Relaxed crystal structures

TbCo9Si2 (I41/amd), relaxed in r2SCAN:
{"group": "I4_1/amd", "origin": 2, "cell": {"a": 9.528, "c": 6.458}, "sites": [["Tb", "4a", 0, 0.75, 0.125], ["Co", "4b", 0, 0.25, 0.375], ["Co", "32i", 0.1217, 0.0418, 0.1904], ["Si", "8d", 0, 0, 0.5]]}
